Relaxed structures: R-3m GeSb2Te4(0001) on Immm CsO(010)

2 cells of GeSb2Te4(0001) on 1 of CsO(010), with [1-210] along [100]; the film is strained by +1.4% and +0.5% in the plane and −1.0% along its normal. The learned potential PET-MAD placed the film on the substrate, for up to three pairs of terminations. DFT then relaxed up to 6 Å on each side of the interface, with the rest of the substrate held and the rest of the film rigid, and the same atoms of each slab alone.

The interface (12 Cs, 4 Ge, 12 O, 8 Sb and 16 Te atoms), relaxed in r2SCAN+rVV10:
52
Lattice="4.2807 0 0 0 7.4847 0 0 0 57.6" pbc="T T F"
O 4.278 0.007 6.662
Cs 2.135 1.794 7.207
Cs 2.141 5.698 7.199
O 4.28 7.48 8.165
O 2.139 3.741 9.694
Cs 0.001 1.9 10.475
Cs 4.277 5.59 10.474
O 2.14 3.742 11.205
O 0 0 12.89
Cs 2.14 1.863 13.644
Cs 2.14 5.622 13.644
O 0 0 14.397
O 2.14 3.742 16.082
Cs 0 1.88 16.836
Cs 0 5.605 16.836
O 2.14 3.742 17.589
O 0.004 7.425 19.303
Cs 2.144 1.806 20.034
Cs 2.144 5.579 20.061
O 0.004 7.448 20.787
O 2.135 3.653 22.353
Cs 4.277 1.799 23.32
Cs 4.275 5.46 23.353
O 2.135 3.626 23.818
Te 2.102 7.35 26.586
Te 4.239 3.596 26.675
Sb 2.095 2.353 28.337
Sb 4.24 6.08 28.33
Te 4.241 1.085 30.304
Te 2.101 4.842 30.256
Ge 4.235 3.579 31.976
Ge 2.095 7.321 31.976
Te 2.099 2.328 33.65
Te 4.239 6.07 33.65
Sb 4.234 1.077 35.642
Sb 2.094 4.819 35.642
Te 4.241 3.566 37.321
Te 2.101 7.308 37.321
Te 2.099 2.337 40.236
Te 4.239 6.079 40.236
Sb 4.236 1.09 41.918
Sb 2.095 4.832 41.918
Te 4.241 3.578 43.908
Te 2.1 7.32 43.908
Ge 2.095 2.332 45.587
Ge 4.235 6.074 45.587
Te 4.241 1.073 47.227
Te 2.1 4.816 47.227
Sb 4.238 3.561 49.219
Sb 2.097 7.303 49.219
Te 2.101 2.302 50.897
Te 4.241 6.044 50.897

The slab of Immm CsO(010) alone (12 Cs and 12 O atoms), relaxed in r2SCAN+rVV10:
24
Lattice="4.2807 0 0 0 7.4847 0 0 0 30.24" pbc="T T F"
O 4.278 0.007 6.524
Cs 2.135 1.794 7.07
Cs 2.141 5.698 7.062
O 4.28 7.48 8.027
O 2.139 3.741 9.557
Cs 0.001 1.9 10.338
Cs 4.277 5.59 10.337
O 2.14 3.742 11.068
O 0 0 12.753
Cs 2.14 1.863 13.507
Cs 2.14 5.622 13.507
O 0 0 14.26
O 2.14 3.742 15.945
Cs 0 1.88 16.698
Cs 0 5.605 16.698
O 2.14 3.742 17.452
O 0.009 7.477 19.2
Cs 2.151 1.842 19.886
Cs 2.148 5.629 19.885
O 0.01 7.476 20.698
O 2.149 3.725 22.225
Cs 0.009 1.938 23.141
Cs 0.008 5.517 23.135
O 2.149 3.73 23.719

The strained slab of R-3m GeSb2Te4(0001) alone (4 Ge, 8 Sb and 16 Te atoms), relaxed in r2SCAN+rVV10:
28
Lattice="4.2807 0 0 0 7.4847 0 0 0 38.4" pbc="T T F"
Te 4.236 3.584 7.066
Te 2.096 7.327 7.065
Sb 2.093 2.326 8.747
Sb 4.233 6.07 8.746
Te 4.236 1.08 10.727
Te 2.096 4.823 10.726
Ge 4.231 3.566 12.4
Ge 2.09 7.308 12.4
Te 2.094 2.314 14.075
Te 4.234 6.057 14.075
Sb 4.23 1.063 16.066
Sb 2.089 4.805 16.066
Te 4.237 3.552 17.745
Te 2.096 7.294 17.745
Te 2.095 2.324 20.661
Te 4.235 6.066 20.661
Sb 4.231 1.077 22.342
Sb 2.091 4.819 22.342
Te 4.236 3.564 24.333
Te 2.096 7.306 24.333
Ge 2.09 2.318 26.011
Ge 4.231 6.06 26.011
Te 4.236 1.06 27.652
Te 2.096 4.802 27.652
Sb 4.233 3.547 29.644
Sb 2.093 7.29 29.644
Te 2.096 2.288 31.322
Te 4.237 6.03 31.322
